Relaxed structures: Fm-3m Pd(100) on P4/nmm BaHfN2(001)

9 cells of Pd(100) on 4 of BaHfN2(001), with [01-1] along [100]; the film is strained by −0.3% and −0.3% in the plane and +0.5% along its normal. The learned potential PET-MAD placed the film on the substrate, for up to three pairs of terminations. DFT then relaxed up to 6 Å on each side of the interface, with the rest of the substrate held and the rest of the film rigid, and the same atoms of each slab alone.

The interface (Ba24Hf24N48Pd54), relaxed in r2SCAN+rVV10:
150
Lattice="8.2456 0 0 0 8.2456 0 0 0 48" pbc="T T F"
Ba 0.004 2.057 6.628
Ba 4.127 2.057 6.628
Ba 0.004 6.18 6.628
Ba 4.127 6.18 6.628
N 2.055 4.116 6.977
N 6.177 4.116 6.977
N 2.055 8.239 6.977
N 6.177 8.239 6.977
Hf 2.061 4.12 8.941
Hf 6.183 4.12 8.941
Hf 2.061 8.243 8.941
Hf 6.183 8.243 8.941
N 2.062 2.059 9.663
N 6.185 2.059 9.663
N 0 4.122 9.661
N 4.123 4.122 9.661
N 2.062 6.182 9.663
N 6.185 6.182 9.663
N 0 8.244 9.661
N 4.123 8.244 9.661
Hf 0.001 2.061 10.373
Hf 4.124 2.061 10.373
Hf 0.001 6.183 10.373
Hf 4.124 6.183 10.373
N 0 2.061 12.352
N 4.123 2.061 12.352
N 0 6.184 12.352
N 4.123 6.184 12.352
Ba 2.061 0 12.569
Ba 6.184 0 12.569
Ba 2.061 4.123 12.569
Ba 6.184 4.123 12.569
Ba 0 2.061 15.101
Ba 4.123 2.061 15.101
Ba 0 6.184 15.101
Ba 4.123 6.184 15.101
N 2.061 0 15.318
N 6.184 0 15.318
N 2.061 4.123 15.318
N 6.184 4.123 15.318
Hf 2.061 0 17.298
Hf 6.184 0 17.298
Hf 2.061 4.123 17.298
Hf 6.184 4.123 17.298
N 0 0 18.013
N 4.123 0 18.013
N 2.061 2.061 18.013
N 6.184 2.061 18.013
N 0 4.123 18.013
N 4.123 4.123 18.013
N 2.061 6.184 18.013
N 6.184 6.184 18.013
Hf 0 2.061 18.727
Hf 4.123 2.061 18.727
Hf 0 6.184 18.727
Hf 4.123 6.184 18.727
N 0 2.061 20.707
N 4.123 2.061 20.707
N 0 6.184 20.707
N 4.123 6.184 20.707
Ba 2.061 0 20.925
Ba 6.184 0 20.925
Ba 2.061 4.123 20.925
Ba 6.184 4.123 20.925
Ba 0 2.061 23.457
Ba 4.123 2.061 23.457
Ba 0 6.184 23.457
Ba 4.123 6.184 23.457
N 2.061 0 23.674
N 6.184 0 23.674
N 2.061 4.123 23.674
N 6.184 4.123 23.674
Hf 6.184 0 25.649
Hf 2.061 4.123 25.649
Hf 6.184 4.123 25.638
Hf 2.061 0 25.656
N 4.124 0 26.369
N 8.244 0 26.368
N 2.061 2.063 26.368
N 6.184 2.064 26.354
N 4.125 4.123 26.354
N 8.243 4.123 26.354
N 2.061 6.183 26.369
N 6.184 6.182 26.354
Hf 4.124 2.064 27.094
Hf 8.243 2.064 27.094
Hf 4.124 6.183 27.094
Hf 8.243 6.183 27.094
N 4.171 2.111 29.055
N 8.196 2.111 29.054
Ba 6.183 4.123 29.076
N 4.171 6.136 29.055
N 8.196 6.136 29.055
Ba 6.184 0 29.238
Ba 2.061 4.123 29.238
Ba 2.061 0.001 29.321
Pd 4.574 2.514 31.097
Pd 7.792 2.514 31.097
Pd 4.574 5.731 31.097
Pd 7.792 5.731 31.097
Pd 4.793 -0.001 31.858
Pd 7.57 -0.001 31.858
Pd 2.06 2.733 31.858
Pd 2.06 5.511 31.858
Pd 2.059 8.245 32.011
Pd 6.182 4.122 32.816
Pd 6.182 1.563 33.534
Pd 0.495 4.122 33.533
Pd 3.623 4.122 33.534
Pd 6.182 6.681 33.533
Pd 0.621 1.437 33.718
Pd 3.497 1.437 33.718
Pd 0.621 6.807 33.718
Pd 3.497 6.807 33.718
Pd 2.059 2.789 35.547
Pd 2.059 5.455 35.547
Pd 4.848 8.245 35.547
Pd 7.515 8.245 35.547
Pd 4.845 2.785 35.56
Pd 7.519 2.785 35.56
Pd 4.845 5.459 35.56
Pd 7.519 5.459 35.56
Pd 2.059 8.245 35.581
Pd 0.685 1.373 37.504
Pd 3.433 1.373 37.504
Pd 6.182 1.373 37.504
Pd 0.685 4.122 37.504
Pd 3.433 4.122 37.504
Pd 6.182 4.122 37.504
Pd 0.685 6.87 37.504
Pd 3.433 6.87 37.504
Pd 6.182 6.87 37.504
Pd 2.059 2.746 39.445
Pd 4.807 2.746 39.445
Pd 7.556 2.746 39.445
Pd 2.059 5.495 39.445
Pd 4.807 5.495 39.445
Pd 7.556 5.495 39.445
Pd 2.059 8.243 39.445
Pd 4.807 8.243 39.445
Pd 7.556 8.243 39.445
Pd 0.685 1.373 41.373
Pd 3.434 1.373 41.373
Pd 6.182 1.373 41.373
Pd 0.685 4.121 41.373
Pd 3.434 4.121 41.373
Pd 6.182 4.121 41.373
Pd 0.685 6.87 41.373
Pd 3.434 6.87 41.373
Pd 6.182 6.87 41.373

The strained slab of Fm-3m Pd(100) alone (Pd54), relaxed in r2SCAN+rVV10:
54
Lattice="8.2456 0 0 0 8.2456 0 0 0 23.04" pbc="T T F"
Pd 4.804 -0.001 6.683
Pd 2.063 2.747 6.684
Pd 4.813 2.747 6.684
Pd 7.557 2.745 6.684
Pd 2.056 5.495 6.684
Pd 4.804 5.496 6.682
Pd 7.554 5.496 6.683
Pd 2.055 8.245 6.683
Pd 7.553 8.243 6.683
Pd 0.683 1.371 8.612
Pd 3.431 1.372 8.612
Pd 6.18 1.371 8.612
Pd 0.683 4.119 8.611
Pd 3.432 4.121 8.612
Pd 6.179 4.121 8.611
Pd 0.679 6.868 8.611
Pd 3.428 6.868 8.611
Pd 6.176 6.868 8.611
Pd 2.057 2.746 10.551
Pd 4.805 2.746 10.552
Pd 7.553 2.746 10.552
Pd 2.053 5.494 10.551
Pd 4.802 5.494 10.552
Pd 7.551 5.494 10.551
Pd 2.055 8.243 10.552
Pd 4.804 8.242 10.551
Pd 7.552 8.243 10.552
Pd 0.681 1.371 12.49
Pd 3.429 1.371 12.49
Pd 6.178 1.371 12.49
Pd 0.681 4.119 12.49
Pd 3.429 4.119 12.49
Pd 6.178 4.119 12.49
Pd 0.681 6.868 12.49
Pd 3.429 6.868 12.49
Pd 6.178 6.868 12.49
Pd 2.055 2.744 14.43
Pd 4.803 2.744 14.43
Pd 7.552 2.744 14.43
Pd 2.055 5.492 14.43
Pd 4.803 5.492 14.43
Pd 7.552 5.492 14.43
Pd 2.055 8.241 14.43
Pd 4.803 8.241 14.43
Pd 7.552 8.241 14.43
Pd 0.681 1.37 16.358
Pd 3.43 1.37 16.358
Pd 6.178 1.37 16.358
Pd 0.681 4.119 16.358
Pd 3.43 4.119 16.358
Pd 6.178 4.119 16.358
Pd 0.681 6.867 16.358
Pd 3.43 6.867 16.358
Pd 6.178 6.867 16.358
